Relaxed structures from a DFT study of one NO molecule in amorphous silicon oxycarbide with 9% C and no H (modelled as Si42C10O64)

They can include metastable forms, forms that only their symmetry keeps from distorting, and reference structures, such as a clean host or a free molecule. Many lattices were held, and may come from another functional. Learned potentials proposed many of the starting structures, and made any amorphous part.

A cell of the film with one added NO (10 C, 1 N, 65 O and 42 Si atoms, net moment 1 μB), relaxed in r2SCAN+rVV10:
118
Lattice="12.1767 0.158 0.2167 0.1586 11.6059 -0.4266 0.2166 -0.4225 12.1184" pbc="T T T"
Si 0.805 10.442 -0.275
Si 2.367 4.034 0.134
O 7.175 9.494 0.177
Si 4.465 6.002 0.281
C 4.89 7.825 0.525
C 3.708 2.78 0.565
Si 3.098 8.578 0.651
Si 11.925 4.816 0.845
Si 5.44 3.277 0.935
O 3.468 0.127 1.028
O 10.743 5.884 1.03
O 6.436 1.965 1.058
C 11.382 3.035 1.137
C 1.68 7.43 1.12
Si 9.436 2.854 1.231
O 0.523 10.078 1.278
C 8.328 4.486 1.397
Si 7.704 9.874 1.63
C 1.281 4.515 1.691
O 7.56 11.438 1.681
Si 3.143 1.521 1.794
O 3.795 5.732 1.829
O 3.145 9.622 1.893
Si 9.537 5.648 2.032
Si 0.563 8.629 1.996
O 9.251 9.657 2.028
O 1.577 1.723 2.199
O 11.282 8.121 2.247
Si 2.217 6.035 2.285
Si 5.733 7.732 2.302
Si 7.28 1.382 2.352
Si 0.513 2.947 2.397
O 8.927 7.071 2.424
O 8.769 2.033 2.494
O 5.697 3.866 2.458
O 6.389 6.291 2.577
O 6.89 8.844 2.566
Si 6.995 4.786 2.729
Si 9.807 8.371 2.799
O 5.237 10.833 2.993
O 3.932 1.553 3.211
Si 4.06 9.731 3.204
O 10.191 4.909 3.335
O 4.624 8.214 3.411
O 0.946 8.839 3.559
O 6.487 1.485 3.778
O 2.013 6.51 3.862
Si 5.077 0.744 4.027
O 12.204 3.079 4.17
O 7.703 4.549 4.182
O 9.773 8.439 4.409
O 3.158 10.303 4.384
Si 9.264 4.615 4.651
Si 1.128 7.671 4.667
O 9.819 3.231 5.29
O 11.887 7.132 5.266
Si 10.294 7.363 5.505
Si 3.477 11.391 5.545
O 4.698 0.565 5.606
Si 11.411 2.972 5.59
O 9.515 5.931 5.556
N 6.881 8.157 5.649
O 6.328 9.16 5.862
O 2.15 0.896 5.965
O 1.702 8.419 6.005
O 11.756 1.579 6.36
O 11.789 4.138 6.66
O 9.961 8.029 6.919
O 3.344 10.448 6.872
O 0.806 10.891 6.945
Si 0.875 0.869 6.97
Si 1.901 9.662 7.06
Si 11.141 4.532 8.106
O 1.327 1.823 8.207
O 11.29 6.137 8.213
O 9.588 4.016 8.252
Si 10.333 7.426 8.36
O 1.851 9.046 8.546
O 2.354 4.34 8.808
O 7.045 3.343 9.132
O 11.036 8.691 9.072
Si 1.324 3.111 9.229
O 4.956 4.918 9.174
O 9.026 6.893 9.161
O 3.356 6.964 9.223
O 11.986 3.844 9.294
Si 8.659 3.262 9.353
O 9.136 1.709 9.458
Si 3.429 5.34 9.548
Si 2.311 8.122 9.773
O 4.652 2.459 9.968
Si 5.703 3.719 9.985
O 9.878 10.936 10.085
O 6.875 7.846 10.224
O 1.143 7.164 10.404
Si 10.567 9.494 10.391
O 3.608 0.14 10.59
Si 8.413 7.404 10.565
Si 9.887 0.931 10.664
O 11.47 1.3 10.666
O 8.86 3.974 10.795
Si 3.554 1.724 10.932
C 1.808 2.458 10.919
O 5.302 9.814 11.01
O 9.492 8.509 11.096
C 2.662 9.203 11.283
O 11.882 9.709 11.269
Si 3.897 10.564 11.268
O 0.508 4.934 11.371
C 3.177 5.197 11.375
Si 6.111 8.508 11.5
Si 0.365 1.462 11.639
Si 1.572 6.155 11.608
O 8.233 6.275 11.717
C 6.057 4.258 11.799
Si 7.905 4.686 11.916
O 0.961 0.018 12.111
O 9.281 1.48 12.068

A cell of the film with one added NO (10 C, 1 N, 65 O and 42 Si atoms, net moment 1 μB), relaxed in r2SCAN+rVV10:
118
Lattice="12.1767 0.158 0.2167 0.1586 11.6059 -0.4266 0.2166 -0.4225 12.1184" pbc="T T T"
Si 0.804 10.441 -0.276
Si 2.366 4.034 0.134
O 7.175 9.49 0.179
Si 4.464 6 0.28
C 4.889 7.823 0.525
C 3.707 2.779 0.565
Si 3.098 8.577 0.652
Si 11.924 4.816 0.845
Si 5.439 3.276 0.934
O 3.467 0.126 1.028
O 10.741 5.883 1.03
O 6.435 1.965 1.057
C 11.381 3.034 1.137
C 1.679 7.429 1.119
Si 9.435 2.853 1.23
O 0.523 10.077 1.277
C 8.327 4.485 1.397
Si 7.702 9.872 1.633
C 1.28 4.514 1.691
O 7.558 11.436 1.679
Si 3.142 1.521 1.794
O 3.794 5.731 1.829
O 3.146 9.619 1.895
Si 9.536 5.647 2.032
Si 0.562 8.628 1.995
O 9.249 9.656 2.032
O 1.576 1.723 2.199
O 11.281 8.121 2.242
Si 2.216 6.034 2.285
Si 5.731 7.73 2.301
Si 7.28 1.381 2.351
Si 0.512 2.946 2.396
O 8.926 7.07 2.425
O 8.768 2.031 2.492
O 5.696 3.865 2.458
O 6.388 6.29 2.579
O 6.888 8.841 2.568
Si 6.994 4.785 2.729
Si 9.807 8.37 2.799
O 5.235 10.833 2.992
O 3.932 1.554 3.209
Si 4.061 9.729 3.206
O 10.19 4.906 3.335
O 4.625 8.212 3.412
O 0.943 8.837 3.559
O 6.486 1.485 3.776
O 2.011 6.51 3.862
Si 5.076 0.744 4.025
O 12.203 3.078 4.169
O 7.702 4.547 4.181
O 9.778 8.439 4.409
O 3.156 10.303 4.384
Si 9.263 4.612 4.649
Si 1.126 7.67 4.668
O 9.818 3.229 5.29
O 11.887 7.13 5.271
Si 10.293 7.362 5.505
Si 3.478 11.39 5.545
O 4.697 0.569 5.604
Si 11.41 2.971 5.589
O 9.511 5.93 5.553
O 6.877 8.179 5.674
N 6.417 9.232 5.859
O 2.151 0.895 5.966
O 1.701 8.419 6.004
O 11.756 1.577 6.36
O 11.788 4.137 6.66
O 9.952 8.025 6.919
O 3.344 10.446 6.871
O 0.806 10.891 6.946
Si 0.875 0.868 6.97
Si 1.902 9.662 7.06
Si 11.14 4.532 8.105
O 1.327 1.823 8.207
O 11.289 6.137 8.21
O 9.587 4.016 8.251
Si 10.33 7.424 8.359
O 1.852 9.046 8.546
O 2.354 4.34 8.807
O 7.044 3.342 9.132
O 11.033 8.691 9.069
Si 1.324 3.111 9.229
O 4.956 4.918 9.174
O 9.025 6.89 9.164
O 3.357 6.964 9.223
O 11.986 3.845 9.293
Si 8.658 3.262 9.352
O 9.136 1.709 9.457
Si 3.429 5.34 9.548
Si 2.312 8.121 9.773
O 4.651 2.459 9.969
Si 5.702 3.718 9.985
O 9.878 10.935 10.083
O 6.874 7.846 10.224
O 1.143 7.163 10.403
Si 10.567 9.494 10.39
O 3.608 0.139 10.591
Si 8.413 7.404 10.566
Si 9.886 0.931 10.663
O 11.47 1.3 10.665
O 8.859 3.974 10.794
Si 3.553 1.723 10.932
C 1.807 2.458 10.919
O 5.302 9.813 11.012
O 9.492 8.509 11.095
C 2.662 9.202 11.283
O 11.882 9.708 11.266
Si 3.897 10.564 11.268
O 0.507 4.934 11.371
C 3.176 5.196 11.374
Si 6.111 8.507 11.501
Si 0.364 1.462 11.638
Si 1.572 6.154 11.608
O 8.232 6.275 11.719
C 6.056 4.258 11.799
Si 7.905 4.686 11.916
O 0.961 0.017 12.11
O 9.28 1.479 12.067

A cell of the film with one added NO (10 C, 1 N, 65 O and 42 Si atoms, net moment 1 μB), relaxed in r2SCAN+rVV10:
118
Lattice="12.1767 0.158 0.2167 0.1586 11.6059 -0.4266 0.2166 -0.4225 12.1184" pbc="T T T"
Si 0.795 10.461 -0.282
Si 2.357 4.055 0.127
O 7.165 9.524 0.172
Si 4.457 6.022 0.275
C 4.883 7.846 0.522
C 3.698 2.799 0.558
Si 3.09 8.597 0.644
Si 11.915 4.837 0.836
Si 5.43 3.295 0.926
O 3.459 0.146 1.022
O 6.426 1.984 1.049
O 10.731 5.903 1.015
C 11.373 3.055 1.131
C 1.672 7.45 1.112
Si 9.426 2.875 1.224
O 0.515 10.098 1.272
C 8.318 4.505 1.385
Si 7.699 9.895 1.627
C 1.271 4.537 1.684
O 7.556 11.459 1.685
Si 3.132 1.541 1.786
O 3.786 5.753 1.823
O 3.138 9.64 1.888
Si 9.527 5.668 2.018
Si 0.554 8.648 1.988
O 9.247 9.675 2.018
O 1.565 1.743 2.189
O 11.275 8.137 2.233
Si 7.271 1.404 2.344
Si 2.208 6.056 2.278
Si 5.726 7.754 2.297
Si 0.504 2.968 2.388
O 5.688 3.886 2.449
O 8.919 7.09 2.415
O 8.759 2.057 2.49
O 6.38 6.312 2.577
O 6.886 8.862 2.56
Si 6.986 4.806 2.719
Si 9.801 8.39 2.789
O 5.228 10.857 2.986
O 3.917 1.573 3.205
Si 4.053 9.754 3.197
O 10.183 4.927 3.321
O 4.626 8.242 3.414
O 0.935 8.859 3.552
O 6.474 1.512 3.767
O 2.006 6.532 3.855
Si 5.067 0.769 4.018
O 12.202 3.102 4.164
O 7.697 4.564 4.17
O 9.775 8.456 4.398
O 3.149 10.329 4.375
Si 9.257 4.635 4.636
Si 1.122 7.692 4.661
O 9.816 3.25 5.274
O 11.884 7.149 5.266
O 9.507 5.951 5.542
Si 10.291 7.382 5.496
Si 3.462 11.419 5.535
O 4.687 0.591 5.6
Si 11.408 2.996 5.582
O 2.134 0.922 5.953
O 1.696 8.443 5.997
O 11.741 1.6 6.354
O 7.93 0.716 6.558
N 7.744 1.858 6.685
O 11.782 4.161 6.654
O 9.945 8.043 6.909
O 3.332 10.477 6.862
O 0.795 10.913 6.938
Si 0.862 0.891 6.963
Si 1.893 9.686 7.053
Si 11.132 4.554 8.1
O 1.317 1.844 8.2
O 9.581 4.039 8.244
O 11.283 6.159 8.205
Si 10.322 7.445 8.351
O 1.844 9.07 8.539
O 2.344 4.361 8.801
O 7.026 3.358 9.13
O 11.023 8.713 9.062
Si 1.315 3.132 9.223
O 4.944 4.94 9.168
O 9.016 6.911 9.154
O 3.346 6.986 9.216
Si 8.643 3.274 9.33
O 11.977 3.865 9.288
O 9.126 1.724 9.451
Si 3.418 5.362 9.541
Si 2.302 8.144 9.766
O 4.636 2.479 9.961
Si 5.687 3.74 9.981
O 9.868 10.954 10.082
O 6.867 7.867 10.222
O 1.133 7.185 10.396
Si 10.557 9.512 10.385
O 3.597 0.159 10.584
Si 8.405 7.421 10.558
Si 9.876 0.95 10.659
O 11.459 1.321 10.659
O 8.844 3.986 10.776
Si 3.541 1.743 10.926
C 1.797 2.478 10.913
O 5.292 9.834 11.003
O 9.484 8.525 11.09
C 2.653 9.222 11.277
O 11.874 9.725 11.261
Si 3.888 10.584 11.261
O 0.502 4.954 11.363
C 3.168 5.219 11.368
Si 6.104 8.531 11.497
Si 0.354 1.482 11.632
Si 1.564 6.177 11.601
O 8.225 6.29 11.708
C 6.045 4.278 11.793
Si 7.896 4.7 11.902
O 0.95 0.037 12.102
O 9.272 1.497 12.064

A cell of the film with one added NO (10 C, 1 N, 65 O and 42 Si atoms, net moment 1 μB), relaxed in r2SCAN+rVV10:
118
Lattice="11.4653 -0.0098 0.0348 -0.0104 11.7536 -0.1837 0.0364 -0.1831 11.8966" pbc="T T T"
Si 0.851 6.27 -0.051
Si 11.251 8.876 -0.084
O 1.06 7.878 -0.011
Si 8.11 8.593 0.125
O 3.339 0.621 0.294
Si 2.531 3.956 0.342
Si 5.291 9.466 0.261
O 0.162 10.333 0.435
O 9.24 5.419 0.539
Si 5.557 3.94 0.606
O 1.109 3.335 0.837
Si 8.697 3.953 0.964
C 9.773 8.252 0.962
O 3.898 9.23 1.109
C 6.896 9.499 1.221
Si 9.968 6.467 1.548
C 3.878 3.927 1.604
C 7.859 1.149 1.686
C 0.255 5.883 1.682
C 7.01 4.074 1.792
Si 3.121 0.206 1.857
O 4.101 6.779 1.945
Si 0.345 10.886 1.932
O 11.147 0.591 2.033
Si 0.148 3.962 2.013
Si 7.472 11.165 2.019
C 9.921 3.238 2.135
O 1.935 10.968 2.135
O 9.058 10.804 2.218
O 4.532 11.412 2.211
Si 9.771 1.37 2.381
Si 3.732 8.289 2.423
O 6.776 6.857 2.492
Si 9.614 9.303 2.525
O 2.824 1.545 2.668
Si 6.947 2.468 2.748
Si 6.847 8.451 2.739
Si 3.875 5.398 2.763
O 2.136 8.116 2.874
Si 3.891 2.686 3.042
O 9.335 6.208 3.039
O 11.121 9.766 2.997
Si 6.718 5.367 3.139
Si 1.214 6.725 3.135
O 5.413 2.117 3.195
O 8.366 8.716 3.431
O 0.819 3.555 3.457
C 5.219 8.953 3.549
O 6.705 11.282 3.494
O 5.202 5.016 3.601
Si 5.145 10.785 3.567
Si 9.418 3.143 3.955
C 2.471 5.68 3.986
O 9.873 1.557 4.059
O 7.793 2.9 4.087
O 0.025 6.788 4.284
O 3.248 3.168 4.482
Si 10.066 6.015 4.489
Si 1.87 4.054 4.586
O 7.406 5.431 4.612
O 10.011 4.392 4.811
O 4.152 11.226 4.779
N 0.946 0.073 4.964
O 4.58 6.976 5.136
Si 5.474 8.279 5.247
O 1.258 1.061 5.495
Si 3.068 6.603 5.471
O 9.318 6.741 5.712
O 6.94 7.788 5.717
Si 7.737 6.388 5.87
O 2.147 7.91 5.888
O 1.125 4.12 6.043
Si 4.133 10.655 6.304
O 4.967 9.273 6.395
O 3.372 5.769 6.842
O 2.675 10.302 6.915
O 7.491 5.603 7.245
Si 1.98 8.858 7.229
O 5.02 -0.031 7.274
Si 0.891 4.467 7.617
O 0.46 9.179 7.698
O 1.248 6.011 8.055
O 10.829 4.549 8.208
Si 2.822 6.371 8.252
O 2.831 7.994 8.373
O 1.903 3.498 8.455
O 10.289 7.304 8.516
O 9.478 10.051 8.615
Si 5.792 0.054 8.664
O 6.621 1.436 8.692
Si 10.655 8.878 8.724
Si 7.456 5.349 8.837
O 6.864 10.628 8.78
O 4.571 3.073 8.855
Si 10.422 5.819 9.214
O 7.008 3.872 9.263
Si 3.222 3.777 9.368
O 3.455 5.416 9.388
O 6.359 6.393 9.42
Si 5.997 2.67 9.542
O 8.881 5.516 9.566
Si 8.252 10.525 9.639
O 4.553 0.209 9.724
O 11.083 8.965 10.261
O 11.35 5.794 10.589
O 8.242 9.27 10.657
O 8.292 0.16 10.754
O 3.014 3.102 10.833
Si 6.074 6.591 10.999
O 5.229 7.98 11.155
Si 4.756 0.47 11.313
C 5.903 2.058 11.381
O 5.427 10.768 11.505
O 8.622 2.757 11.563
O 5.537 5.144 11.577
Si 7.717 1.39 11.734
O 7.485 6.967 11.703
O 2.295 5.32 11.759

A cell of the film with one added NO (10 C, 1 N, 65 O and 42 Si atoms, net moment 1 μB), relaxed in r2SCAN+rVV10:
118
Lattice="11.4653 -0.0098 0.0348 -0.0104 11.7536 -0.1837 0.0364 -0.1831 11.8966" pbc="T T T"
Si 0.851 6.273 -0.05
Si 11.248 8.875 -0.086
O 1.06 7.882 -0.008
Si 8.11 8.593 0.125
O 3.339 0.621 0.294
Si 2.531 3.958 0.342
Si 5.29 9.466 0.262
O 0.154 10.337 0.428
O 9.24 5.42 0.539
Si 5.556 3.94 0.607
O 1.107 3.337 0.836
Si 8.696 3.953 0.964
C 9.772 8.253 0.962
O 3.898 9.228 1.11
C 6.896 9.499 1.222
Si 9.967 6.468 1.548
C 3.877 3.926 1.605
C 7.859 1.15 1.687
C 0.254 5.884 1.682
C 7.009 4.074 1.792
Si 3.12 0.205 1.856
O 4.101 6.778 1.947
Si 0.343 10.885 1.924
O 11.149 0.592 2.04
Si 0.147 3.964 2.011
Si 7.472 11.166 2.019
C 9.921 3.239 2.136
O 1.932 10.968 2.13
O 9.058 10.804 2.218
O 4.531 11.411 2.211
Si 9.772 1.371 2.384
Si 3.733 8.288 2.424
O 6.776 6.857 2.493
Si 9.614 9.303 2.526
O 2.823 1.543 2.667
Si 6.946 2.469 2.749
Si 6.847 8.451 2.74
Si 3.875 5.398 2.764
O 2.137 8.115 2.876
Si 3.89 2.685 3.042
O 9.335 6.209 3.039
O 11.123 9.769 2.996
Si 6.717 5.367 3.14
Si 1.215 6.725 3.136
O 5.412 2.117 3.195
O 8.366 8.716 3.431
O 0.817 3.558 3.455
C 5.219 8.953 3.55
O 6.706 11.282 3.493
O 5.202 5.015 3.603
Si 5.145 10.785 3.567
Si 9.417 3.144 3.956
C 2.471 5.678 3.987
O 9.872 1.56 4.062
O 7.792 2.901 4.087
O 0.025 6.789 4.284
O 3.244 3.164 4.483
Si 10.065 6.017 4.49
Si 1.867 4.051 4.588
O 7.406 5.432 4.613
O 10.01 4.394 4.812
O 4.154 11.227 4.78
O 0.982 0.044 4.953
O 4.58 6.976 5.135
Si 5.473 8.279 5.248
N 1.283 1.04 5.473
Si 3.068 6.602 5.471
O 9.317 6.744 5.712
O 6.938 7.789 5.718
Si 7.737 6.389 5.871
O 2.146 7.909 5.888
O 1.122 4.128 6.044
Si 4.131 10.655 6.304
O 4.964 9.273 6.396
O 3.372 5.77 6.844
O 2.672 10.302 6.911
O 7.493 5.603 7.245
Si 1.978 8.857 7.228
O 5.018 -0.032 7.276
Si 0.891 4.47 7.618
O 0.458 9.178 7.695
O 1.248 6.013 8.058
O 10.829 4.55 8.21
Si 2.822 6.373 8.254
O 2.83 7.996 8.373
O 1.904 3.5 8.455
O 10.287 7.303 8.513
O 9.478 10.052 8.615
Si 5.792 0.054 8.665
O 6.621 1.436 8.693
Si 10.654 8.877 8.722
Si 7.456 5.349 8.838
O 6.864 10.628 8.78
O 4.571 3.075 8.856
Si 10.421 5.82 9.215
O 7.009 3.871 9.263
Si 3.223 3.779 9.369
O 3.456 5.418 9.389
O 6.358 6.393 9.42
Si 5.997 2.67 9.542
O 8.88 5.517 9.568
Si 8.252 10.525 9.639
O 4.553 0.209 9.724
O 11.083 8.96 10.258
O 11.349 5.799 10.59
O 8.243 9.27 10.658
O 8.293 0.16 10.754
O 3.014 3.104 10.833
Si 6.073 6.591 10.999
O 5.229 7.98 11.155
Si 4.756 0.47 11.313
C 5.903 2.058 11.381
O 5.426 10.768 11.505
O 8.622 2.757 11.563
O 5.536 5.144 11.578
Si 7.718 1.391 11.734
O 7.484 6.967 11.704
O 2.295 5.323 11.76

A cell of the film with one added NO (10 C, 1 N, 65 O and 42 Si atoms, net moment 1 μB), relaxed in r2SCAN+rVV10:
118
Lattice="11.4653 -0.0098 0.0348 -0.0104 11.7536 -0.1837 0.0364 -0.1831 11.8966" pbc="T T T"
Si 0.858 6.262 -0.054
Si 11.257 8.868 -0.092
O 1.066 7.871 -0.018
Si 8.118 8.589 0.122
O 3.342 0.606 0.293
Si 2.537 3.95 0.342
Si 5.298 9.459 0.259
O 0.175 10.326 0.422
O 9.247 5.414 0.537
Si 5.563 3.935 0.604
O 1.112 3.332 0.835
Si 8.704 3.947 0.964
C 9.782 8.249 0.959
O 3.905 9.223 1.107
C 6.903 9.491 1.218
Si 9.975 6.463 1.544
C 3.884 3.922 1.603
C 7.865 1.144 1.681
C 0.261 5.877 1.68
C 7.016 4.069 1.789
Si 3.124 0.2 1.859
O 4.109 6.773 1.945
Si 0.351 10.88 1.917
O 11.154 0.585 2.03
Si 0.152 3.955 2.012
Si 7.479 11.16 2.013
C 9.925 3.233 2.139
O 1.935 10.968 2.147
O 9.065 10.798 2.209
O 4.536 11.405 2.21
Si 9.778 1.366 2.379
Si 3.741 8.283 2.421
O 6.784 6.851 2.491
Si 9.622 9.3 2.523
O 2.828 1.545 2.656
Si 6.952 2.462 2.743
Si 6.855 8.445 2.737
Si 3.883 5.392 2.761
O 2.143 8.109 2.871
Si 3.897 2.679 3.039
O 9.341 6.208 3.035
O 11.129 9.773 2.996
Si 6.724 5.36 3.137
Si 1.221 6.72 3.131
O 5.419 2.11 3.19
O 8.374 8.713 3.429
O 0.826 3.548 3.454
C 5.227 8.947 3.547
O 6.714 11.277 3.489
O 5.209 5.009 3.601
Si 5.154 10.78 3.565
Si 9.421 3.13 3.968
C 2.477 5.673 3.983
O 9.879 1.544 4.056
O 7.795 2.892 4.082
O 0.031 6.787 4.279
O 3.25 3.156 4.481
Si 10.072 6.013 4.484
Si 1.877 4.047 4.581
O 7.414 5.425 4.609
O 10.023 4.391 4.804
O 4.164 11.221 4.777
O 4.585 6.969 5.13
Si 5.479 8.272 5.245
Si 3.074 6.596 5.467
O 9.324 6.739 5.707
O 6.943 7.78 5.719
Si 7.745 6.382 5.867
O 2.149 7.9 5.881
O 1.132 4.09 6.04
Si 4.132 10.647 6.297
O 4.963 9.263 6.394
O 8.956 2.341 6.801
O 3.378 5.762 6.838
O 2.667 10.294 6.894
O 7.505 5.591 7.241
Si 1.977 8.849 7.22
O 5.015 -0.044 7.278
N 9.753 1.915 7.537
Si 0.894 4.447 7.611
O 0.457 9.168 7.686
O 1.248 5.995 8.039
O 10.832 4.537 8.206
Si 2.819 6.363 8.245
O 2.824 7.986 8.367
O 1.906 3.486 8.457
O 10.291 7.294 8.513
O 9.479 10.043 8.608
Si 5.79 0.043 8.665
O 6.618 1.425 8.691
Si 10.656 8.87 8.717
Si 7.463 5.338 8.834
O 6.867 10.62 8.778
O 4.575 3.072 8.854
Si 10.428 5.811 9.213
O 7.017 3.858 9.254
Si 3.225 3.771 9.369
O 3.451 5.411 9.385
O 6.366 6.383 9.416
Si 6 2.662 9.54
O 8.887 5.502 9.565
Si 8.257 10.521 9.634
O 4.553 0.199 9.726
O 11.088 8.957 10.253
O 11.358 5.785 10.584
O 8.297 0.157 10.749
O 8.252 9.268 10.656
O 3.019 3.095 10.833
Si 6.082 6.585 10.995
O 5.237 7.974 11.151
Si 4.759 0.462 11.314
C 5.908 2.053 11.379
O 5.436 10.762 11.504
O 8.629 2.753 11.561
O 5.544 5.139 11.574
Si 7.724 1.386 11.73
O 7.494 6.962 11.697
O 2.302 5.314 11.759

A cell of the film with one added NO (10 C, 1 N, 65 O and 42 Si atoms, net moment 1 μB), relaxed in r2SCAN+rVV10:
118
Lattice="11.4653 -0.0098 0.0348 -0.0104 11.7536 -0.1837 0.0364 -0.1831 11.8966" pbc="T T T"
Si 0.856 6.268 -0.057
Si 11.253 8.871 -0.09
O 1.063 7.877 -0.014
Si 8.117 8.591 0.123
O 3.34 0.613 0.283
Si 2.537 3.956 0.335
Si 5.296 9.464 0.253
O 0.165 10.334 0.416
O 9.248 5.42 0.534
Si 5.562 3.939 0.598
O 1.113 3.337 0.83
Si 8.702 3.953 0.957
C 9.779 8.254 0.965
O 3.903 9.226 1.101
C 6.9 9.496 1.213
Si 9.974 6.467 1.544
C 3.884 3.927 1.597
C 7.866 1.149 1.673
C 0.26 5.881 1.677
Si 3.119 0.206 1.848
C 7.015 4.073 1.785
O 4.107 6.779 1.941
Si 0.347 10.883 1.912
O 11.152 0.589 2.03
Si 0.153 3.961 2.006
Si 7.476 11.165 2.002
C 9.926 3.237 2.13
O 1.932 10.973 2.135
O 9.06 10.804 2.214
O 4.528 11.409 2.202
Si 9.774 1.368 2.373
Si 3.738 8.289 2.418
O 6.778 6.855 2.484
Si 9.619 9.307 2.533
O 2.824 1.551 2.646
Si 6.95 2.466 2.738
Si 6.85 8.45 2.732
Si 3.882 5.397 2.756
O 2.141 8.114 2.868
Si 3.894 2.683 3.032
O 9.339 6.205 3.034
O 11.131 9.775 2.991
Si 6.722 5.365 3.132
Si 1.22 6.723 3.129
O 5.417 2.114 3.184
O 8.366 8.711 3.426
O 0.823 3.555 3.451
C 5.225 8.955 3.543
O 6.704 11.292 3.469
O 5.207 5.012 3.596
Si 5.148 10.787 3.557
Si 9.42 3.14 3.949
C 2.478 5.678 3.98
O 9.871 1.552 4.052
O 7.795 2.898 4.079
O 0.03 6.784 4.278
O 3.248 3.159 4.474
Si 10.07 6.013 4.484
Si 1.877 4.052 4.577
O 7.41 5.433 4.606
O 10.013 4.389 4.806
O 4.163 11.228 4.772
O 4.588 6.976 5.122
Si 5.479 8.282 5.242
Si 3.077 6.602 5.462
N 9.23 10.851 5.578
O 9.322 6.744 5.704
O 6.944 7.79 5.718
Si 7.742 6.389 5.864
O 2.151 7.905 5.878
O 1.132 4.097 6.036
O 8.137 10.955 5.968
Si 4.133 10.654 6.293
O 4.96 9.268 6.391
O 3.383 5.769 6.833
O 2.668 10.301 6.891
O 7.5 5.599 7.238
Si 1.98 8.855 7.217
O 5.019 -0.039 7.272
Si 0.896 4.457 7.608
O 0.46 9.171 7.688
O 1.253 6.004 8.036
O 10.836 4.54 8.201
Si 2.825 6.369 8.241
O 2.83 7.992 8.362
O 1.909 3.493 8.45
O 10.293 7.295 8.506
O 9.479 10.04 8.611
Si 5.797 0.047 8.658
O 6.625 1.429 8.684
Si 10.659 8.868 8.718
O 4.575 3.072 8.847
Si 7.463 5.343 8.83
O 6.864 10.619 8.785
Si 10.428 5.811 9.207
O 7.013 3.866 9.252
Si 3.228 3.776 9.362
O 3.457 5.416 9.379
O 6.367 6.39 9.412
Si 6.001 2.665 9.532
O 8.887 5.508 9.561
Si 8.256 10.521 9.636
O 4.558 0.206 9.718
O 11.087 8.951 10.254
O 11.358 5.791 10.58
O 8.301 0.161 10.744
O 8.255 9.271 10.658
O 3.02 3.102 10.827
Si 6.082 6.59 10.991
O 5.236 7.978 11.146
Si 4.759 0.466 11.306
C 5.908 2.057 11.373
O 5.433 10.766 11.499
O 8.628 2.759 11.554
O 5.544 5.144 11.569
Si 7.724 1.392 11.723
O 7.493 6.965 11.696
O 2.301 5.321 11.754

A cell of the film with one added NO (10 C, 1 N, 65 O and 42 Si atoms, net moment 1 μB), relaxed in r2SCAN+rVV10:
118
Lattice="11.4653 -0.0098 0.0348 -0.0104 11.7536 -0.1837 0.0364 -0.1831 11.8966" pbc="T T T"
Si 0.859 6.27 -0.058
Si 11.255 8.873 -0.093
O 1.065 7.879 -0.018
Si 8.119 8.592 0.123
O 3.342 0.614 0.286
Si 2.54 3.959 0.335
Si 5.298 9.465 0.255
O 0.169 10.334 0.417
O 9.249 5.423 0.532
Si 5.564 3.942 0.598
O 1.115 3.34 0.828
Si 8.704 3.956 0.956
C 9.782 8.255 0.962
O 3.906 9.228 1.104
C 6.903 9.498 1.215
Si 9.976 6.469 1.543
C 3.886 3.93 1.597
C 7.87 1.152 1.672
C 0.263 5.884 1.676
C 7.018 4.075 1.784
Si 3.122 0.207 1.852
O 4.111 6.781 1.943
Si 0.349 10.886 1.912
O 11.154 0.591 2.025
Si 0.156 3.963 2.005
Si 7.479 11.168 2
C 9.929 3.24 2.127
O 1.934 10.975 2.138
O 9.063 10.806 2.215
O 4.531 11.411 2.205
Si 9.778 1.372 2.371
Si 3.742 8.291 2.421
O 6.782 6.857 2.487
Si 9.621 9.307 2.528
O 2.827 1.553 2.649
Si 6.954 2.468 2.738
Si 6.853 8.451 2.733
Si 3.885 5.399 2.757
O 2.145 8.116 2.869
Si 3.897 2.686 3.033
O 9.342 6.208 3.033
O 11.131 9.779 2.993
Si 6.724 5.367 3.133
Si 1.222 6.725 3.129
O 5.42 2.117 3.184
O 0.825 3.557 3.45
O 8.371 8.712 3.424
C 5.231 8.958 3.546
O 6.709 11.299 3.469
O 5.21 5.013 3.597
Si 5.153 10.79 3.56
Si 9.424 3.142 3.948
O 9.878 1.556 4.049
C 2.479 5.68 3.98
O 7.799 2.898 4.079
O 0.032 6.787 4.277
O 3.251 3.162 4.475
Si 10.072 6.015 4.484
Si 1.879 4.054 4.577
O 7.414 5.431 4.606
O 10.017 4.391 4.805
O 4.168 11.229 4.775
O 4.587 6.982 5.118
Si 5.482 8.284 5.245
Si 3.078 6.605 5.461
O 9.137 10.74 5.569
O 9.324 6.743 5.705
O 6.943 7.784 5.724
Si 7.744 6.385 5.866
O 2.148 7.906 5.877
N 8.041 10.853 5.943
O 1.134 4.098 6.035
Si 4.132 10.653 6.295
O 4.955 9.266 6.396
O 3.385 5.773 6.833
O 2.664 10.303 6.887
O 7.504 5.594 7.239
Si 1.977 8.857 7.214
O 5.011 -0.037 7.278
Si 0.897 4.458 7.607
O 0.456 9.174 7.684
O 1.254 6.005 8.033
O 10.836 4.541 8.201
Si 2.825 6.372 8.24
O 2.826 7.996 8.362
O 1.91 3.496 8.45
O 10.292 7.296 8.508
O 9.475 10.042 8.608
Si 5.795 0.048 8.659
O 6.624 1.43 8.686
Si 10.657 8.87 8.716
O 4.577 3.075 8.847
Si 7.465 5.342 8.832
O 6.86 10.618 8.79
Si 10.429 5.812 9.207
O 7.014 3.866 9.257
Si 3.229 3.779 9.362
O 3.456 5.419 9.379
O 6.37 6.391 9.412
Si 6.001 2.666 9.534
O 8.889 5.507 9.563
Si 8.255 10.523 9.637
O 4.558 0.208 9.721
O 11.087 8.958 10.251
O 11.361 5.792 10.579
O 8.302 0.163 10.744
O 8.257 9.273 10.66
O 3.023 3.105 10.827
Si 6.083 6.592 10.991
O 5.238 7.981 11.146
Si 4.761 0.469 11.309
C 5.909 2.059 11.374
O 5.436 10.769 11.503
O 8.629 2.762 11.553
O 5.545 5.146 11.57
Si 7.725 1.395 11.723
O 7.494 6.967 11.696
O 2.305 5.324 11.755
